Relaxed structures from a DFT study of Ti5Si3 (P63/mcm)

They can include metastable forms and reference structures, such as a clean host or a free molecule. Learned potentials proposed many of the starting structures, and made any amorphous part.

A crystal (Ti5Si3), relaxed in rev-vdW-DF2:
{"group": "P6_3/mcm", "cell": {"a": 7.444, "c": 5.105}, "sites": [["Si", "6g", 0, 0.3916, 0.25], ["Ti", "4d", "1/3", "2/3", 0], ["Ti", "6g", 0, 0.2496, 0.75]]}
